Relaxed structures: Fd-3m Ca2Nb2O7(110) on Fm-3m PbSe(110)

1 cell of Ca2Nb2O7(110) on 3 of PbSe(110), with [1-10] along [1-1-2]; the film is strained by +2.2% and +2.2% in the plane and −1.1% along its normal. The learned potential PET-MAD placed the film on the substrate, for up to three pairs of terminations. DFT then relaxed up to 6 Å on each side of the interface, with the rest of the substrate held and the rest of the film rigid, and the same atoms of each slab alone.

The interface (20 Ca, 20 Nb, 70 O, 33 Pb and 33 Se atoms), relaxed in r2SCAN+rVV10:
176
Lattice="4.3452 6.145 0 -8.6904 6.145 0 0 0 57.6" pbc="T T F"
Pb 0.002 0.197 7.306
Se -0.003 2.987 7.268
Pb -4.344 6.342 7.306
Pb 0.002 6.342 7.306
Se -4.348 9.132 7.268
Se -0.003 9.132 7.268
Pb -2.175 3.083 9.212
Pb 2.17 3.083 9.212
Se -6.516 6.138 9.236
Se -2.171 6.138 9.236
Se 2.174 6.138 9.236
Pb -2.175 9.228 9.212
Pb 0.001 0.026 11.62
Se 0.002 3.039 11.62
Pb -4.344 6.171 11.62
Pb 0.001 6.171 11.62
Se -4.343 9.184 11.62
Se 0.002 9.185 11.62
Pb -2.173 3.072 13.702
Pb 2.173 3.073 13.702
Se -6.518 6.145 13.702
Se -2.173 6.145 13.702
Se 2.173 6.145 13.702
Pb -2.173 9.217 13.702
Pb 0 0 15.874
Se -4.345 3.072 15.874
Se 0 3.072 15.874
Pb -4.345 6.145 15.874
Pb 0 6.145 15.874
Se -4.345 9.217 15.874
Pb -2.173 3.072 18.047
Pb 2.173 3.073 18.047
Se -6.518 6.145 18.047
Se -2.173 6.145 18.047
Se 2.173 6.145 18.047
Pb -2.173 9.217 18.047
Pb 0 0 20.22
Se -4.345 3.072 20.22
Se 0 3.072 20.22
Pb -4.345 6.145 20.22
Pb 0 6.145 20.22
Se -4.345 9.217 20.22
Pb -2.173 3.072 22.392
Pb 2.173 3.073 22.392
Se -6.518 6.145 22.392
Se -2.173 6.145 22.392
Se 2.173 6.145 22.392
Pb -2.173 9.217 22.392
Se -4.354 3.117 24.52
Se -0.003 3.088 24.508
Pb -4.329 6.114 24.457
Pb -0.001 6.105 24.494
Se -4.338 9.245 24.513
Pb -4.353 12.235 24.458
Pb 2.121 3.078 26.848
Se -6.51 6.157 26.762
Se -2.093 6.152 26.763
Se 2.106 6.158 26.756
Pb -2.174 3.055 26.907
Pb -2.111 9.188 26.888
Pb 0.01 6.006 28.706
Pb -4.275 12.233 28.723
Pb -4.387 5.963 28.772
Se -4.344 3.115 28.925
Se 0.009 3.135 28.877
Se -4.368 9.333 28.863
O -6.499 5.833 30.15
O -4.536 7.12 31.59
Nb -6.315 6.742 31.683
Ca -4.435 9.537 31.779
O -6.83 8.614 31.919
O -8.438 6.061 32.05
O 2.679 4.599 33.309
O -6.076 5.833 33.405
Ca -3.093 6.496 33.388
O -0.69 6.992 33.427
O -0.401 2.173 33.519
O -3.184 8.917 33.457
Nb 1.232 3.224 33.601
Nb 3.578 6.354 33.561
Ca -0.932 9.473 33.557
O -3.374 4.351 33.699
O 0.289 4.532 34.647
O 1.949 6.893 34.62
O -6.581 8.371 34.847
O -8.358 5.921 34.961
Nb 0.091 6.5 34.979
Ca -2.014 3.381 35.093
Nb -6.253 6.24 35.296
Ca -4.135 9.465 35.39
O -4.463 6.813 35.599
O -6.151 4.434 35.703
O -1.802 6.01 35.673
O -0.152 8.39 35.654
O -0.963 2.547 37.02
O 0.643 6.063 37.037
Nb -3.012 6.485 37.015
O -6.927 6.818 37.026
O -3.639 4.478 37.104
Ca 3.207 6.407 37.11
O -2.638 8.351 37.071
Nb -0.761 9.442 37.123
O -5.369 10.257 37.087
Ca 1.187 3.298 37.187
O -6.138 4.448 38.446
O -1.783 5.983 38.446
O -4.459 6.775 38.454
O -0.123 8.332 38.467
Nb -6.272 6.318 38.83
Ca -2.031 3.328 38.863
Nb 0.076 6.277 38.895
Ca -4.155 9.502 38.854
O 0.381 4.443 39.295
O -8.296 5.983 39.281
O 2.042 6.776 39.293
O -6.642 8.329 39.282
Nb 3.448 6.505 40.58
O -0.452 2.2 40.685
Nb 1.4 3.28 40.699
O -3.139 4.1 40.687
O 2.905 4.434 40.695
O -5.801 6.012 40.696
Ca -3.142 6.387 40.674
O -0.46 6.824 40.697
O -3.106 8.686 40.687
Ca -0.926 9.4 40.703
O 0.38 4.448 42.087
O -8.301 5.983 42.087
O 2.059 6.775 42.095
O -6.641 8.332 42.109
Ca -1.982 3.357 42.496
Nb -6.442 6.277 42.537
Nb 0.246 6.318 42.471
Ca -4.203 9.473 42.505
O -6.137 4.443 42.936
O -1.778 5.983 42.922
O -4.476 6.776 42.934
O -0.125 8.329 42.924
Nb -3.07 6.505 44.221
O -0.933 2.541 44.328
Ca 1.246 3.255 44.344
O -3.613 4.434 44.337
O 0.716 6.012 44.338
Ca 3.376 6.387 44.315
O -6.977 6.824 44.338
O -2.625 8.345 44.327
Nb -0.772 9.425 44.34
O -5.311 10.245 44.329
O -6.174 4.431 45.729
O -1.84 6.011 45.717
O -4.478 6.818 45.731
O -0.154 8.355 45.751
Nb -6.235 6.273 46.04
Ca -4.121 9.43 46.016
Ca -2.049 3.341 46.253
Nb -0.009 6.389 46.397
O -8.328 5.908 46.475
O -6.578 8.368 46.489
O 0.266 4.489 46.785
O 1.923 6.798 46.789
O -3.404 4.26 47.742
O -0.452 2.162 47.815
Nb 3.543 6.411 47.818
Nb 1.31 3.169 47.853
O -5.874 6.055 47.934
Ca -3.112 6.412 47.86
O -0.713 6.967 47.968
O -3.231 8.754 47.951
Ca -0.976 9.417 47.979
O 2.719 4.516 48.131
O -8.532 6.118 49.417
O -6.966 8.426 49.427
Ca -4.259 9.554 49.626
Nb -6.396 6.349 49.727
O -6.494 4.593 50.219
O -4.861 7.1 50.324

The strained slab of Fd-3m Ca2Nb2O7(110) alone (20 Ca, 20 Nb and 70 O atoms), relaxed in r2SCAN+rVV10:
110
Lattice="4.3452 6.145 0 -8.6904 6.145 0 0 0 33.6" pbc="T T F"
O -6.474 4.757 7.114
O -4.661 7.112 7.389
Nb -6.3 6.428 7.784
Ca -4.173 9.675 7.874
O -6.928 8.439 8.049
O -8.487 6.109 8.125
O 2.732 4.547 9.376
Ca -3.177 6.476 9.472
O -0.728 7.011 9.535
Nb 1.33 3.184 9.64
O -5.919 5.987 9.579
O -3.206 8.866 9.57
O -0.413 2.162 9.688
Nb 3.588 6.405 9.683
Ca -0.948 9.486 9.652
O -3.374 4.333 9.766
O 0.28 4.531 10.648
O 1.936 6.837 10.705
O -6.558 8.381 10.986
O -8.322 5.911 11.053
Nb 0.064 6.44 11.054
Ca -1.993 3.384 11.182
Nb -6.255 6.278 11.484
Ca -4.16 9.459 11.508
O -6.138 4.451 11.811
O -1.81 5.979 11.781
O -4.46 6.825 11.765
O -0.142 8.373 11.763
O -0.965 2.547 13.125
O 0.637 6.037 13.143
Nb -2.995 6.477 13.143
O -3.634 4.475 13.219
Ca 3.19 6.407 13.227
O -6.954 6.852 13.167
O -2.623 8.345 13.183
Nb -0.741 9.419 13.22
O -5.36 10.261 13.209
Ca 1.185 3.311 13.29
O -6.125 4.44 14.566
O -1.771 5.975 14.566
O -4.446 6.767 14.574
O -0.11 8.324 14.588
Ca -2.018 3.32 14.984
Nb -6.259 6.31 14.95
Nb 0.088 6.269 15.015
Ca -4.142 9.495 14.975
O 0.394 4.436 15.415
O -8.284 5.975 15.401
O 2.054 6.768 15.413
O -6.63 8.321 15.402
Nb 3.46 6.497 16.7
O -0.44 2.192 16.805
Nb 1.413 3.272 16.819
O -3.126 4.093 16.808
O 2.918 4.426 16.816
O -5.789 6.004 16.817
Ca -3.129 6.379 16.794
O -0.447 6.816 16.817
O -3.093 8.678 16.807
Ca -0.914 9.392 16.823
O 0.393 4.44 18.207
O -8.289 5.975 18.208
O 2.072 6.767 18.215
O -6.628 8.324 18.229
Ca -1.97 3.349 18.616
Nb 0.259 6.31 18.592
Ca -4.191 9.465 18.625
Nb -6.429 6.269 18.657
O -1.766 5.975 19.043
O -0.112 8.321 19.044
O -6.124 4.436 19.057
O -4.463 6.768 19.055
Nb -3.057 6.497 20.341
O -0.921 2.533 20.448
Ca 3.389 6.379 20.436
O -2.612 8.337 20.447
O -5.299 10.238 20.449
Ca 1.259 3.247 20.464
O -3.6 4.426 20.457
O 0.729 6.004 20.458
O -6.965 6.816 20.458
Nb -0.76 9.417 20.46
O -6.161 4.423 21.85
O -1.828 6.003 21.837
O -4.465 6.81 21.851
O -0.141 8.347 21.871
Ca -4.109 9.422 22.136
Nb -6.223 6.265 22.16
Ca -2.036 3.333 22.374
Nb 0.003 6.381 22.517
O -8.316 5.9 22.595
O -6.566 8.36 22.609
O 0.278 4.481 22.905
O 1.936 6.79 22.909
O -0.439 2.154 23.935
O -3.391 4.252 23.862
Nb 3.555 6.403 23.938
Nb 1.323 3.161 23.973
Ca -3.099 6.404 23.981
O -5.862 6.047 24.054
O -0.7 6.959 24.088
O -3.218 8.746 24.072
Ca -0.963 9.409 24.099
O 2.732 4.508 24.251
O -8.519 6.111 25.537
O -6.953 8.419 25.547
Ca -4.247 9.546 25.746
Nb -6.383 6.341 25.847
O -6.481 4.586 26.339
O -4.848 7.092 26.445
